Relaxed structures from a DFT study of Sn on As's site at the antiphase boundary on (110) in GaAs (F-43m); after sliding sideways from the ideal structure

They can include metastable forms, forms that only their symmetry keeps from distorting, and reference structures, such as a clean host or a free molecule. Many lattices were held, and may come from another functional. Learned potentials proposed many of the starting structures, and made any amorphous part.

A periodic cell with the fault and a point defect at one site (107 As, 108 Ga and 1 Sn atoms, charge -1), relaxed in r2SCAN:
216
Lattice="0 11.3437 0 -12.0318 0 0 0 0 36.1827" pbc="T T T"
Ga -10.028 2.986 0.938
As -8.024 4.413 0.943
As -4.011 4.397 0.937
As 0.001 4.413 0.943
As -8.022 10.089 0.945
As -4.012 10.103 0.94
As -0.001 10.09 0.946
Ga -6.023 2.99 0.964
Ga -2 2.99 0.964
Ga -10.027 8.672 0.963
Ga -6.01 8.68 0.954
Ga -2.014 8.681 0.953
As -10.028 1.596 2.945
Ga -4.011 5.812 2.936
Ga -8.005 5.855 2.934
Ga -0.019 5.855 2.935
As -5.994 7.249 2.946
As -2.029 7.25 2.945
Ga -12.023 0.161 2.959
Ga -8.033 0.159 2.958
Ga -4.012 0.16 2.96
As -6.021 1.574 2.977
As -2.003 1.575 2.977
As -10.028 7.252 2.967
Ga -10.027 3.063 4.941
As -4.012 4.42 4.945
As -8.012 4.462 4.92
As -0.012 4.462 4.92
As -7.997 10.066 4.938
As -0.026 10.067 4.938
Ga -6.028 3.021 4.981
Ga -1.996 3.021 4.982
Ga -10.028 8.69 4.98
Ga -6.007 8.666 4.962
Ga -2.017 8.667 4.962
As -4.012 10.094 4.958
Sn -10.027 1.474 6.949
As -5.996 1.486 6.941
As -2.028 1.486 6.941
As -10.028 7.161 6.946
As -6.016 7.153 6.95
As -2.008 7.153 6.949
Ga -7.953 11.336 7.042
Ga -0.07 11.336 7.044
Ga -4.012 0.052 7.057
Ga -12.03 5.696 7.052
Ga -8.025 5.697 7.052
Ga -4.012 5.699 7.05
Ga -4.012 4.191 8.942
Ga -7.976 9.85 8.924
Ga -0.046 9.849 8.925
Ga -4.011 9.869 8.937
As -6.027 2.751 9.044
As -1.998 2.75 9.045
Ga -12.018 4.22 8.977
Ga -8.038 4.223 8.977
As -10.027 8.436 9.042
As -5.992 8.388 9.074
As -2.031 8.387 9.073
As -10.027 2.819 9.175
Ga -6.023 1.226 11.006
Ga -1.998 1.226 11.007
Ga -10.028 6.915 11.007
Ga -5.992 6.893 11.043
Ga -2.031 6.892 11.043
As -12.023 11.164 11.026
As -8.03 11.164 11.026
As -4.011 11.166 11.039
Ga -10.027 1.261 11.051
As -8.007 5.519 11.065
As -4.012 5.46 11.06
As -0.016 5.519 11.064
As -6.023 2.665 13.02
As -1.998 2.665 13.021
Ga -12.029 4.094 13.046
Ga -8.024 4.093 13.047
As -10.027 8.353 13.017
As -6.01 8.358 13.029
As -2.012 8.358 13.028
Ga -8.022 9.773 13.031
Ga -4.011 9.778 13.048
Ga 0 9.773 13.031
As -10.026 2.672 13.067
Ga -4.01 4.068 13.054
Ga -6.022 1.257 15.032
Ga -1.998 1.257 15.033
As -8.02 5.516 15.049
As -4.011 5.51 15.044
As -0.002 5.516 15.048
Ga -10.027 6.933 15.025
Ga -6.014 6.933 15.031
Ga -2.007 6.933 15.031
As -12.029 11.181 15.048
As -8.024 11.181 15.048
Ga -10.026 1.259 15.061
As -4.01 11.193 15.051
As -6.018 2.68 17.045
As -2.004 2.68 17.046
Ga -8.022 4.101 17.045
Ga -4.011 4.097 17.042
Ga 0 4.101 17.045
As -10.027 8.347 17.045
As -6.014 8.349 17.048
As -2.008 8.349 17.049
Ga -8.021 9.765 17.041
Ga -4.011 9.771 17.042
Ga -0.001 9.765 17.041
As -10.027 2.682 17.066
As -8.021 5.517 19.048
As -4.011 5.514 19.046
As -0.001 5.518 19.048
As -8.022 11.187 19.044
As -4.011 11.189 19.045
As 0 11.187 19.044
Ga -10.027 1.262 19.065
Ga -6.017 1.262 19.051
Ga -2.004 1.262 19.053
Ga -10.027 6.934 19.054
Ga -6.015 6.934 19.055
Ga -2.007 6.934 19.056
Ga -8.021 4.098 21.041
Ga -4.011 4.097 21.04
Ga 0 4.099 21.041
Ga -8.02 9.77 21.039
Ga -4.011 9.772 21.04
Ga -0.001 9.771 21.039
As -10.027 2.681 21.077
As -6.016 2.679 21.069
As -2.005 2.68 21.07
As -10.026 8.353 21.07
As -6.015 8.352 21.071
As -2.006 8.353 21.071
As -8.021 5.501 23.045
As -4.011 5.499 23.044
As 0 5.501 23.045
As -8.021 11.171 23.044
As -4.01 11.172 23.045
As 0 11.172 23.044
Ga -10.026 1.24 23.071
Ga -6.016 1.24 23.067
Ga -2.005 1.24 23.067
Ga -10.026 6.913 23.067
Ga -6.015 6.912 23.067
Ga -2.006 6.912 23.067
As -10.026 2.759 25.035
As -6.016 2.759 25.035
As -2.005 2.759 25.035
As -10.026 8.431 25.035
As -6.015 8.43 25.035
As -2.006 8.43 25.035
Ga -8.021 4.216 25.141
Ga -4.011 4.215 25.141
Ga 0 4.216 25.14
Ga -8.021 9.887 25.141
Ga -4.011 9.888 25.141
Ga 0 9.887 25.14
Ga -8.021 0.042 27.033
Ga -4.011 0.042 27.033
Ga 0 0.042 27.032
Ga -8.021 5.714 27.033
Ga -4.011 5.713 27.033
Ga 0 5.714 27.032
As -10.027 1.499 27.137
As -6.016 1.498 27.138
As -2.005 1.498 27.138
As -10.026 7.17 27.138
As -6.016 7.17 27.138
As -2.006 7.17 27.138
Ga -10.027 3.018 29.103
Ga -6.016 3.016 29.107
Ga -2.005 3.017 29.107
As -8.021 4.429 29.128
As -4.011 4.428 29.128
As 0 4.429 29.127
Ga -10.027 8.69 29.107
Ga -6.015 8.689 29.106
Ga -2.006 8.69 29.106
As -8.021 10.1 29.128
As -4.011 10.102 29.129
As -0.001 10.1 29.128
Ga -8.021 0.157 31.134
Ga -4.011 0.159 31.135
Ga 0 0.158 31.133
As -10.027 1.575 31.095
As -6.017 1.577 31.104
As -2.005 1.577 31.104
Ga -8.021 5.832 31.132
Ga -4.011 5.829 31.133
Ga -0.001 5.832 31.132
As -10.027 7.248 31.102
As -6.015 7.248 31.101
As -2.007 7.249 31.101
Ga -10.027 2.996 33.107
Ga -6.018 2.997 33.12
Ga -2.004 2.998 33.12
As -8.022 4.416 33.126
As -4.011 4.413 33.128
As 0 4.416 33.125
Ga -10.027 8.664 33.122
Ga -6.015 8.665 33.119
Ga -2.007 8.666 33.119
As -8.021 10.081 33.126
As -4.011 10.086 33.129
As -0.001 10.082 33.126
Ga -8.024 0.157 35.129
Ga -4.012 0.17 35.128
Ga 0.001 0.157 35.13
As -10.027 1.576 35.104
As -6.021 1.579 35.125
As -2.001 1.579 35.124
Ga -8.021 5.83 35.134
Ga -4.011 5.829 35.134
Ga -0.002 5.83 35.133
As -10.027 7.249 35.13
As -6.015 7.251 35.126
As -2.007 7.251 35.126

A periodic cell with the fault and a point defect at one site (107 As, 108 Ga and 1 Sn atoms, charge -1), relaxed in r2SCAN:
216
Lattice="0 11.3437 0 -12.0318 0 0 0 0 36.1827" pbc="T T T"
As -0.002 4.423 0.905
Ga -6.018 8.645 0.949
Ga -10.01 8.689 0.947
Ga -2.025 8.689 0.947
As -8 10.083 0.918
As -4.036 10.083 0.918
As -0.002 10.085 0.941
Ga -10.035 2.994 0.972
Ga -6.018 2.997 0.971
Ga -2.001 2.994 0.972
As -8.027 4.411 0.952
As -4.009 4.411 0.952
Ga -8.012 0.136 2.929
Ga -4.023 0.135 2.928
Ga -0.002 0.161 2.948
Ga -0.002 5.874 2.886
As -10.019 7.28 2.941
As -2.017 7.279 2.941
As -10.002 1.543 2.962
As -2.034 1.542 2.962
As -6.018 1.569 2.975
Ga -8.034 5.832 2.958
Ga -4.001 5.831 2.958
As -6.017 7.238 2.971
As -0.001 10.091 4.95
Ga -9.979 2.963 4.986
Ga -6.018 3.033 4.972
Ga -2.056 2.962 4.986
As -8.008 4.411 4.95
As -4.027 4.411 4.95
Sn -0.002 4.438 4.968
Ga -10.027 8.678 4.978
Ga -6.018 8.678 4.978
Ga -2.007 8.678 4.978
As -8.019 10.091 4.951
As -4.016 10.091 4.951
As -6.017 1.492 6.94
Ga -0.001 0.03 7.05
As -9.995 1.445 6.96
As -2.038 1.444 6.96
Ga -8.035 5.707 7.041
Ga -3.998 5.707 7.041
As -10.028 7.19 6.986
As -6.017 7.151 6.951
As -2.005 7.19 6.986
Ga -7.998 0.008 7.07
Ga -4.036 0.008 7.07
Ga -0.001 5.78 7.123
Ga -8.028 4.203 8.934
Ga -4.004 4.203 8.934
As -10.032 2.748 9.041
As -2 2.748 9.041
As -6.016 2.753 9.046
Ga -0.001 4.237 8.961
Ga -7.992 9.875 8.969
Ga -4.041 9.874 8.968
Ga 0 9.883 8.95
As -6.017 8.392 9.07
As -10.006 8.456 9.082
As -2.026 8.456 9.082
Ga -10.027 1.244 11.012
Ga -6.016 1.249 11.023
Ga -2.005 1.244 11.011
As -8.029 5.484 11.044
As -4.003 5.484 11.044
Ga -10.028 6.908 11.02
Ga -6.016 6.88 11.025
Ga -2.004 6.908 11.02
As 0 11.177 11.047
As 0 5.492 11.08
As -8.015 11.181 11.055
As -4.017 11.181 11.055
As -10.029 2.676 13.027
As -6.016 2.686 13.029
As -2.002 2.675 13.027
Ga -8.027 4.094 13.048
Ga -4.005 4.094 13.048
As -6.016 8.345 13.018
As -10.025 8.351 13.026
As -2.006 8.35 13.026
Ga -8.019 9.768 13.045
Ga -4.012 9.768 13.045
Ga 0 9.77 13.042
Ga 0 4.098 13.07
Ga -10.026 1.258 15.033
Ga -6.015 1.261 15.032
Ga -2.005 1.258 15.033
As -8.022 5.517 15.048
As -4.009 5.517 15.048
Ga -10.026 6.937 15.036
Ga -6.015 6.933 15.031
Ga -2.005 6.937 15.036
As -8.019 11.186 15.05
As -4.012 11.185 15.049
As 0 11.184 15.049
As 0 5.519 15.066
As -10.026 2.678 17.047
As -6.016 2.681 17.046
As -2.005 2.678 17.047
Ga -8.022 4.099 17.043
Ga -4.009 4.099 17.043
As -6.016 8.351 17.046
Ga -8.02 9.771 17.046
Ga -4.012 9.771 17.046
Ga 0 9.771 17.045
Ga 0 4.098 17.053
As -10.026 8.353 17.051
As -2.006 8.353 17.05
As -8.021 5.516 19.045
As -4.01 5.516 19.045
As -8.02 11.189 19.046
As -4.011 11.189 19.046
As 0 11.19 19.046
Ga -10.026 1.263 19.055
Ga -6.016 1.265 19.054
Ga -2.006 1.263 19.055
As 0 5.517 19.051
Ga -10.026 6.935 19.057
Ga -6.015 6.934 19.053
Ga -2.005 6.935 19.057
Ga -8.021 4.099 21.041
Ga -4.01 4.099 21.041
Ga 0 4.1 21.043
Ga -8.02 9.771 21.041
Ga -4.011 9.771 21.041
Ga 0 9.772 21.041
As -10.026 2.681 21.07
As -6.015 2.681 21.069
As -2.005 2.681 21.07
As -10.026 8.354 21.07
As -6.015 8.352 21.069
As -2.005 8.354 21.07
As -8.021 5.5 23.044
As -4.01 5.5 23.044
As 0 5.502 23.044
As -8.02 11.172 23.044
As -4.011 11.172 23.044
As 0 11.173 23.044
Ga -10.026 1.24 23.068
Ga -6.015 1.24 23.068
Ga -2.005 1.24 23.068
Ga -10.026 6.913 23.068
Ga -6.016 6.911 23.067
Ga -2.005 6.913 23.068
As -10.026 2.758 25.034
As -6.016 2.759 25.033
As -2.005 2.758 25.034
As -10.026 8.431 25.034
As -6.016 8.43 25.034
As -2.006 8.431 25.034
Ga -8.021 4.216 25.141
Ga -4.01 4.216 25.141
Ga 0 4.215 25.138
Ga -8.02 9.888 25.141
Ga -4.011 9.888 25.141
Ga 0 9.887 25.141
Ga -8.02 0.042 27.032
Ga -4.012 0.042 27.032
Ga 0 0.042 27.033
Ga -8.022 5.713 27.034
Ga -4.01 5.713 27.034
Ga 0 5.714 27.027
As -10.026 1.498 27.136
As -6.016 1.5 27.136
As -2.006 1.498 27.137
As -10.027 7.17 27.136
As -6.016 7.168 27.136
As -2.005 7.17 27.136
Ga -10.027 3.016 29.106
Ga -6.016 3.018 29.107
Ga -2.006 3.016 29.107
As -8.022 4.429 29.129
As -4.011 4.429 29.129
As -0.001 4.427 29.117
Ga -10.026 8.69 29.105
Ga -6.016 8.687 29.106
Ga -2.007 8.69 29.105
As -8.02 10.1 29.125
As -4.013 10.1 29.125
As -0.001 10.1 29.127
Ga -8.02 0.157 31.131
Ga -4.013 0.157 31.132
Ga -0.001 0.156 31.134
As -10.027 1.573 31.1
As -6.017 1.577 31.102
As -2.007 1.572 31.1
Ga -8.024 5.833 31.134
Ga -4.009 5.833 31.134
Ga -0.001 5.832 31.117
As -6.017 7.248 31.102
As -10.028 7.251 31.099
As -2.005 7.251 31.099
Ga -10.029 2.992 33.117
Ga -6.017 3.005 33.115
Ga -2.005 2.992 33.117
As -8.027 4.413 33.125
As -4.007 4.413 33.125
As -0.001 4.41 33.098
Ga -10.026 8.667 33.121
Ga -6.017 8.664 33.122
Ga -2.008 8.667 33.121
As -8.02 10.086 33.126
As -4.014 10.086 33.126
As -0.002 10.085 33.13
Ga -8.015 0.172 35.123
Ga -4.02 0.172 35.123
Ga -0.002 0.163 35.135
As -10.028 1.581 35.128
As -6.018 1.596 35.121
As -2.008 1.581 35.128
Ga -8.03 5.824 35.135
Ga -4.006 5.824 35.135
Ga -0.002 5.821 35.099
As -10.031 7.249 35.123
As -6.018 7.231 35.119
As -2.005 7.249 35.123

A periodic cell with the fault and a point defect at one site (107 As, 108 Ga and 1 Sn atoms, charge -1), relaxed in r2SCAN:
216
Lattice="0 11.3437 0 -12.0318 0 0 0 0 36.1827" pbc="T T T"
Ga -10.025 3.04 0.913
As -8.01 4.446 0.918
As -4.01 4.403 0.945
As -0.009 4.446 0.918
Ga -5.999 8.644 0.938
Ga -2.021 8.645 0.938
As -7.99 10.046 0.933
As -0.029 10.046 0.934
Ga -6.026 2.997 0.971
Ga -1.993 2.997 0.972
Ga -10.026 8.67 0.96
As -4.01 10.083 0.951
Ga -7.967 0.098 2.95
Ga -8.018 5.831 2.946
Ga -4.01 5.822 2.947
Ga -0.004 5.831 2.946
Ga -0.057 0.099 2.95
Ga -4.011 0.174 2.952
Sn -10.027 1.563 2.987
As -6.003 1.561 2.976
As -2.021 1.561 2.976
As -10.027 7.247 2.974
As -6.009 7.245 2.971
As -2.012 7.245 2.971
Ga -6.029 3.017 4.969
Ga -1.996 3.017 4.969
Ga -10.028 3.074 5.034
As -4.012 4.417 4.953
As -8.008 4.466 4.98
As -0.016 4.466 4.98
Ga -10.028 8.688 4.979
Ga -6.003 8.656 5
Ga -2.022 8.656 5.001
As -7.991 10.055 4.968
As -4.012 10.088 4.951
As -0.034 10.055 4.968
As -6.023 1.49 6.942
As -2.004 1.49 6.942
Ga -12.021 0.044 7.036
Ga -8.038 0.044 7.036
Ga -4.013 0.038 7.04
As -10.029 1.531 6.972
As -10.029 7.166 6.956
As -6 7.155 6.982
As -2.027 7.154 6.982
Ga -8.011 5.727 7.068
Ga -4.014 5.681 7.064
Ga -0.015 5.726 7.069
Ga -12.026 4.205 8.948
Ga -8.034 4.206 8.948
Ga -4.015 4.184 8.947
Ga -8.028 9.893 8.936
Ga -4.013 9.897 8.947
Ga 0 9.892 8.936
As -10.03 2.744 9.098
As -6.027 2.743 9.052
As -2.001 2.744 9.052
As -10.029 8.431 9.055
As -6.014 8.441 9.065
As -2.014 8.44 9.065
Ga -10.03 1.233 11.047
Ga -6.025 1.233 11.019
Ga -2.003 1.233 11.018
As -8.021 5.499 11.047
As -4.014 5.493 11.039
As -0.006 5.499 11.047
Ga -10.029 6.908 11.015
Ga -6.017 6.911 11.018
Ga -2.011 6.911 11.018
As -8.027 11.163 11.051
As -4.014 11.175 11.052
As -0.001 11.163 11.05
As -10.03 2.68 13.04
As -6.02 2.678 13.021
As -2.007 2.678 13.021
Ga -8.024 4.098 13.047
Ga -4.014 4.096 13.042
Ga -0.004 4.099 13.047
As -10.03 8.345 13.023
As -6.016 8.346 13.026
As -2.011 8.346 13.026
Ga -8.023 9.762 13.047
Ga -4.014 9.767 13.047
Ga -0.004 9.762 13.047
Ga -10.029 1.26 15.042
Ga -6.019 1.26 15.03
Ga -2.007 1.261 15.031
As -8.023 5.514 15.049
As -4.013 5.511 15.047
As -0.003 5.514 15.049
Ga -10.029 6.931 15.034
Ga -6.017 6.93 15.035
Ga -2.009 6.931 15.035
As -8.024 11.185 15.047
As -4.013 11.187 15.047
As -0.003 11.185 15.047
As -6.018 2.677 17.045
As -2.007 2.677 17.046
Ga -8.023 4.097 17.045
Ga -4.012 4.095 17.043
Ga -0.002 4.097 17.045
As -2.008 8.35 17.047
As -10.028 8.35 17.046
As -6.017 8.35 17.046
Ga -8.023 9.769 17.044
Ga -4.012 9.77 17.044
Ga -0.002 9.769 17.044
As -10.029 2.678 17.053
As -8.022 5.515 19.044
As -4.012 5.514 19.043
As -0.001 5.516 19.044
As -8.022 11.186 19.044
As -4.012 11.187 19.044
As -0.001 11.186 19.044
Ga -10.028 1.261 19.058
Ga -6.018 1.261 19.053
Ga -2.006 1.261 19.055
Ga -10.028 6.933 19.055
Ga -6.016 6.933 19.054
Ga -2.007 6.933 19.056
Ga -8.021 4.097 21.041
Ga -4.011 4.097 21.04
Ga 0 4.098 21.041
Ga -8.021 9.768 21.041
Ga -4.011 9.769 21.041
Ga -0.001 9.769 21.041
As -10.027 2.68 21.069
As -6.016 2.679 21.067
As -2.005 2.679 21.068
As -10.027 8.351 21.068
As -6.016 8.35 21.067
As -2.006 8.351 21.068
As -8.02 5.5 23.042
As -4.01 5.498 23.042
As 0 5.5 23.042
As -8.021 11.17 23.042
As -4.01 11.171 23.042
As 0 11.171 23.042
Ga -10.026 1.238 23.066
Ga -6.016 1.238 23.067
Ga -2.005 1.239 23.068
Ga -10.026 6.911 23.068
Ga -6.015 6.91 23.067
Ga -2.006 6.911 23.068
As -10.025 2.758 25.027
As -6.015 2.757 25.032
As -2.004 2.757 25.033
As -10.025 8.43 25.033
As -6.014 8.43 25.031
As -2.005 8.43 25.032
Ga -12.03 4.214 25.14
Ga -8.02 4.215 25.14
Ga -4.01 4.214 25.141
Ga -8.019 9.887 25.142
Ga -4.01 9.888 25.142
Ga 0.001 9.886 25.141
Ga -12.03 0.041 27.033
Ga -8.019 0.041 27.033
Ga -4.009 0.043 27.034
Ga -12.03 5.714 27.031
Ga -8.019 5.714 27.031
Ga -4.009 5.712 27.032
As -10.025 1.499 27.128
As -6.015 1.499 27.136
As -2.003 1.499 27.137
As -10.025 7.169 27.135
As -6.013 7.17 27.133
As -2.004 7.17 27.134
Ga -10.024 3.02 29.093
Ga -6.016 3.019 29.107
Ga -2.001 3.02 29.107
As -12.029 4.432 29.125
As -8.019 4.432 29.125
As -4.008 4.429 29.127
Ga -10.024 8.686 29.108
Ga -6.012 8.688 29.104
Ga -2.005 8.689 29.104
As -12.03 10.097 29.125
As -8.018 10.097 29.125
As -4.008 10.102 29.127
Ga -12.028 0.157 31.131
Ga -8.02 0.156 31.131
Ga -4.008 0.169 31.129
As -10.024 1.574 31.076
As -6.018 1.577 31.099
As -1.998 1.577 31.099
Ga -12.03 5.832 31.135
Ga -8.017 5.831 31.135
Ga -4.008 5.829 31.135
As -10.024 7.249 31.105
As -6.011 7.25 31.099
As -2.004 7.25 31.099
Ga -10.024 2.986 33.093
Ga -6.02 2.989 33.122
Ga -1.995 2.99 33.123
As -12.027 4.413 33.125
As -8.021 4.412 33.125
As -4.008 4.394 33.118
Ga -10.024 8.673 33.123
Ga -6.006 8.68 33.11
Ga -2.01 8.681 33.11
As -12.03 10.09 33.129
As -8.018 10.089 33.129
As -4.008 10.103 33.123
Ga -12.023 0.159 35.144
Ga -8.027 0.158 35.144
Ga -4.009 0.164 35.141
As -10.025 1.592 35.095
As -6.019 1.577 35.135
As -1.999 1.578 35.135
Ga -4.009 5.807 35.118
Ga -8.002 5.853 35.118
Ga -0.016 5.854 35.118
As -5.989 7.246 35.098
As -2.028 7.247 35.098
As -10.025 7.251 35.124

A periodic cell with the fault and a point defect at one site (107 As, 108 Ga and 1 Sn atoms, charge -1), relaxed in r2SCAN:
216
Lattice="0 11.3437 0 -12.0318 0 0 0 0 36.1827" pbc="T T T"
As -4.023 4.398 0.95
Sn 0.001 4.411 0.949
As -4.014 10.08 0.95
Ga -9.976 2.942 0.965
Ga -2.054 2.941 0.965
Ga -6.015 3.013 0.962
As -8.007 4.398 0.95
Ga -10.024 8.664 0.962
Ga -6.015 8.66 0.961
Ga -2.005 8.664 0.962
As -12.03 10.084 0.951
As -8.015 10.081 0.95
Ga -8.032 5.831 2.94
Ga -3.998 5.831 2.94
Ga -8.005 0.133 2.972
Ga -4.025 0.133 2.971
Ga 0.001 0.16 2.953
As -9.996 1.537 2.995
As -2.034 1.537 2.995
As -6.015 1.572 2.975
Ga 0.001 5.88 3.008
As -6.015 7.237 2.977
As -10.015 7.281 3.009
As -2.015 7.281 3.009
As -8.025 4.426 4.949
As -4.006 4.425 4.949
Ga -10.035 3.017 4.967
Ga -6.016 3.018 4.969
Ga -1.996 3.017 4.967
As 0 4.444 4.996
Ga -10.006 8.71 4.992
Ga -6.016 8.657 4.991
Ga -2.025 8.71 4.992
As -7.993 10.093 4.985
As -4.038 10.093 4.985
As 0 10.097 4.96
As -10.026 1.499 6.949
As -2.006 1.499 6.948
Ga 0 0.043 7.047
As -6.016 1.511 6.957
Ga -8.032 5.703 7.048
Ga -4 5.703 7.047
As -6.016 7.143 6.96
As -10.03 7.169 6.955
As -2.002 7.169 6.954
Ga -8.014 0.053 7.06
Ga -4.018 0.053 7.06
Ga 0 5.707 7.086
Ga -8.029 4.212 8.945
Ga -4.004 4.212 8.944
Ga -8.021 9.887 8.945
Ga -4.013 9.887 8.944
Ga -0.001 9.886 8.94
Ga -0.001 4.213 8.971
As -10.029 2.752 9.058
As -6.017 2.767 9.061
As -2.004 2.751 9.058
As -10.025 8.43 9.056
As -6.017 8.425 9.051
As -2.008 8.43 9.056
Ga -10.028 1.235 11.018
Ga -6.017 1.24 11.017
Ga -2.006 1.234 11.018
As -8.024 5.5 11.045
As -4.01 5.5 11.044
Ga -10.028 6.913 11.02
Ga -6.017 6.91 11.016
Ga -2.006 6.913 11.02
As -8.02 11.169 11.048
As -4.014 11.169 11.048
As -0.001 11.167 11.045
As -0.001 5.501 11.064
As -10.028 2.678 13.021
As -6.017 2.68 13.021
As -2.007 2.678 13.021
Ga -8.023 4.098 13.044
Ga -4.011 4.098 13.043
As -6.017 8.349 13.021
As -10.027 8.352 13.024
As -2.007 8.352 13.024
Ga -8.021 9.769 13.047
Ga -4.014 9.769 13.047
Ga -0.001 9.769 13.046
Ga -0.001 4.097 13.055
Ga -10.027 1.262 15.032
Ga -6.017 1.262 15.031
Ga -2.007 1.262 15.032
As -8.024 5.515 15.045
As -4.011 5.515 15.045
Ga -10.028 6.934 15.033
Ga -6.017 6.931 15.031
Ga -2.007 6.934 15.033
As -8.022 11.187 15.047
As -4.013 11.187 15.047
As -0.001 11.188 15.046
As -0.002 5.516 15.052
As -10.028 2.678 17.045
As -6.017 2.68 17.044
As -2.007 2.678 17.045
Ga -8.023 4.098 17.043
Ga -4.011 4.098 17.043
Ga -0.001 4.098 17.046
As -6.017 8.35 17.043
As -10.028 8.351 17.045
As -2.007 8.351 17.045
Ga -8.022 9.769 17.043
Ga -4.012 9.77 17.043
Ga -0.001 9.77 17.043
As -8.023 5.515 19.042
As -4.011 5.515 19.042
As -0.001 5.516 19.042
As -8.022 11.187 19.042
As -4.012 11.187 19.042
As -0.001 11.187 19.042
Ga -10.027 1.261 19.054
Ga -6.017 1.262 19.053
Ga -2.007 1.261 19.054
Ga -10.028 6.934 19.055
Ga -6.017 6.933 19.053
Ga -2.007 6.934 19.055
Ga -8.022 4.097 21.04
Ga -4.011 4.097 21.04
Ga -0.001 4.097 21.037
Ga -8.021 9.769 21.04
Ga -4.012 9.769 21.04
Ga -0.001 9.769 21.04
As -10.027 2.678 21.066
As -6.017 2.679 21.065
As -2.006 2.678 21.066
As -6.017 8.349 21.066
As -10.027 8.351 21.066
As -2.006 8.351 21.066
As -8.022 5.497 23.041
As -4.01 5.497 23.041
As 0 5.499 23.035
As -8.021 11.17 23.04
As -4.012 11.17 23.04
As 0 11.171 23.042
Ga -10.026 1.238 23.068
Ga -6.016 1.239 23.067
Ga -2.006 1.238 23.068
Ga -10.027 6.91 23.067
Ga -6.016 6.908 23.067
Ga -2.006 6.91 23.066
As -10.026 2.755 25.032
As -6.016 2.757 25.031
As -2.006 2.755 25.032
As -10.025 8.43 25.029
As -6.016 8.426 25.03
As -2.006 8.43 25.029
Ga -8.021 4.214 25.142
Ga -4.01 4.214 25.142
Ga 0 4.213 25.131
Ga -8.019 9.885 25.139
Ga -4.012 9.885 25.139
Ga 0 9.884 25.14
Ga -8.018 0.038 27.031
Ga -4.012 0.038 27.031
Ga 0.001 0.036 27.035
Ga -8.023 5.714 27.034
Ga -4.008 5.713 27.033
Ga 0.001 5.715 27.015
As -10.025 1.492 27.133
As -6.015 1.498 27.134
As -2.005 1.492 27.133
As -10.027 7.171 27.132
As -6.015 7.168 27.134
As -2.004 7.171 27.132
Ga -10.027 3.012 29.104
Ga -6.015 3.024 29.102
Ga -2.002 3.012 29.104
As -8.025 4.426 29.124
As -4.004 4.426 29.124
As 0.001 4.424 29.097
Ga -10.023 8.688 29.108
Ga -6.015 8.685 29.109
Ga -2.006 8.687 29.108
As -8.018 10.1 29.125
As -4.012 10.1 29.125
As 0.001 10.098 29.13
Ga -12.03 0.162 31.137
Ga -8.012 0.17 31.125
Ga -4.017 0.17 31.125
As -10.024 1.578 31.104
As -6.014 1.593 31.097
As -2.005 1.578 31.104
Ga -12.03 5.819 31.101
Ga -8.027 5.822 31.136
Ga -4.002 5.822 31.136
As -10.027 7.245 31.099
As -6.014 7.227 31.092
As -2.002 7.245 31.099
Ga -10.032 2.993 33.132
Ga -6.014 2.997 33.131
Ga -1.997 2.993 33.132
As -12.03 4.424 33.089
As -8.024 4.41 33.136
As -4.005 4.41 33.136
Ga -6.014 8.641 33.107
Ga -10.006 8.689 33.106
Ga -2.022 8.688 33.106
As -12.03 10.083 33.125
As -7.994 10.081 33.1
As -4.034 10.08 33.1
Ga -8.006 0.136 35.111
Ga -4.023 0.135 35.111
Ga -12.03 0.161 35.131
As -9.996 1.54 35.119
As -2.033 1.539 35.119
As -6.014 1.573 35.135
Ga -8.032 5.832 35.142
Ga -3.997 5.832 35.142
Ga -12.029 5.878 35.07
As -6.014 7.239 35.129
As -10.015 7.283 35.099
As -2.014 7.282 35.099
